Relaxed structures: P63/mmc Tl(10-10) on I4/mmm Sr3Ti2O7(001)

3 cells of Tl(10-10) on 4 of Sr3Ti2O7(001), with [0001] along [1-10]; the film is strained by +5.0% and −0.4% in the plane and −3.5% along its normal. The learned potential PET-MAD placed the film on the substrate, for up to three pairs of terminations. DFT then relaxed up to 6 Å on each side of the interface, with the rest of the substrate held and the rest of the film rigid, and the same atoms of each slab alone.

The interface (O56Sr24Ti16Tl24), relaxed in r2SCAN+rVV10:
120
Lattice="3.896 3.896 0 -7.7921 7.7921 0 0 0 43.2" pbc="T T F"
O -0.004 3.893 6.612
O 3.892 3.893 6.612
O -3.9 7.789 6.612
O -0.004 7.789 6.612
Sr -1.94 1.951 6.812
Sr -5.836 5.848 6.812
Sr -1.94 5.848 6.812
Sr -5.836 9.744 6.812
Ti -3.891 3.898 8.521
Ti 0.005 3.898 8.521
Ti -7.787 7.794 8.521
Ti -3.891 7.794 8.521
O -0.001 1.946 8.56
O -1.949 3.894 8.56
O 1.947 3.894 8.56
O -3.897 5.842 8.56
O -0.001 5.842 8.56
O -5.845 7.79 8.56
O -1.949 7.79 8.56
O -3.897 9.738 8.56
Sr -1.943 1.949 10.543
O -0.002 3.894 10.528
O 3.894 3.894 10.528
Sr -5.839 5.845 10.543
Sr -1.943 5.845 10.543
O -3.898 7.79 10.528
O -0.002 7.79 10.528
Sr -5.839 9.741 10.543
Ti 0 0 12.497
O 0 1.948 12.468
Ti -3.896 3.896 12.497
O -1.948 3.896 12.468
Ti 0 3.896 12.497
O 1.948 3.896 12.468
O -3.896 5.844 12.468
O 0 5.844 12.468
O -5.844 7.792 12.468
Ti -3.896 7.792 12.497
O -1.948 7.792 12.468
O -3.896 9.74 12.468
Sr -1.948 1.948 14.266
Sr 1.948 1.948 14.266
Sr -5.844 5.844 14.266
Sr -1.948 5.844 14.266
O 0 0 14.454
O -3.896 3.896 14.454
O 0 3.896 14.454
O -3.896 7.792 14.454
O -1.948 1.948 16.741
O 1.948 1.948 16.741
O -5.844 5.844 16.741
O -1.948 5.844 16.741
Sr 0 0 16.929
Sr -3.896 3.896 16.929
Sr 0 3.896 16.929
Sr -3.896 7.792 16.929
Ti -1.948 1.948 18.698
O 0 1.948 18.727
Ti 1.948 1.948 18.698
O -1.948 3.896 18.727
O 1.948 3.896 18.727
Ti -5.844 5.844 18.698
O -3.896 5.844 18.727
Ti -1.948 5.844 18.698
O 0 5.844 18.727
O -5.844 7.792 18.727
O -1.948 7.792 18.727
O -3.896 9.74 18.727
Sr -0.002 0.001 20.663
O -1.939 1.939 20.675
O 1.949 1.948 20.681
Sr -3.897 3.897 20.663
Sr -0.008 3.903 20.67
O -1.947 5.844 20.659
O -5.851 5.851 20.675
Sr -3.891 7.787 20.67
O 0.002 1.948 22.642
O -1.945 3.89 22.622
O 1.949 3.894 22.642
O -3.901 5.846 22.622
O 0.007 5.841 22.622
Ti 1.942 5.848 22.65
O -5.843 7.793 22.641
O -1.949 7.797 22.622
O -3.896 9.74 22.641
Ti -1.949 9.739 22.648
Ti 1.945 1.95 22.666
Ti -1.952 5.846 22.679
Sr -0.015 3.91 24.436
Sr 3.894 3.896 24.379
Sr -3.888 7.782 24.434
Sr -0.004 7.794 24.403
O -1.952 1.953 24.591
O -5.837 5.838 24.591
O -1.946 5.843 24.551
O -5.841 9.738 24.61
Tl -1.527 1.53 27.136
Tl -6.25 6.253 27.133
Tl -5.836 9.737 27.369
Tl -3.886 3.889 27.765
Tl -0.644 4.544 28.111
Tl -3.23 7.13 28.102
Tl -7.778 7.792 29.793
Tl -2.511 2.525 30.323
Tl -5.252 5.266 30.32
Tl 0.741 3.169 30.813
Tl -4.605 8.515 30.811
Tl -1.934 5.845 30.861
Tl -1.286 1.293 33.062
Tl -3.883 3.89 33.062
Tl -6.481 6.487 33.062
Tl -0.643 4.539 33.694
Tl -3.24 7.136 33.694
Tl -5.837 9.733 33.694
Tl -2.588 2.588 35.994
Tl -5.185 5.185 35.994
Tl -7.783 7.783 35.994
Tl 0.658 3.24 36.586
Tl -1.94 5.838 36.586
Tl -4.537 8.435 36.586

The strained slab of P63/mmc Tl(10-10) alone (Tl24), relaxed in r2SCAN+rVV10:
24
Lattice="3.896 3.896 0 -7.7921 7.7921 0 0 0 22.4" pbc="T T F"
Tl -1.267 1.306 6.481
Tl -3.864 3.904 6.481
Tl -6.461 6.501 6.481
Tl -0.617 4.553 7.26
Tl -3.215 7.15 7.26
Tl -5.812 9.748 7.26
Tl -2.566 2.606 9.363
Tl -5.163 5.203 9.363
Tl -7.76 7.8 9.363
Tl 0.681 3.255 10.106
Tl -1.916 5.852 10.106
Tl -4.513 8.45 10.106
Tl -1.266 1.306 12.287
Tl -3.864 3.903 12.287
Tl -6.461 6.501 12.287
Tl -0.623 4.552 12.919
Tl -3.221 7.149 12.919
Tl -5.818 9.747 12.919
Tl -2.569 2.601 15.218
Tl -5.166 5.199 15.218
Tl -7.763 7.796 15.218
Tl 0.677 3.254 15.81
Tl -1.92 5.851 15.81
Tl -4.517 8.449 15.81
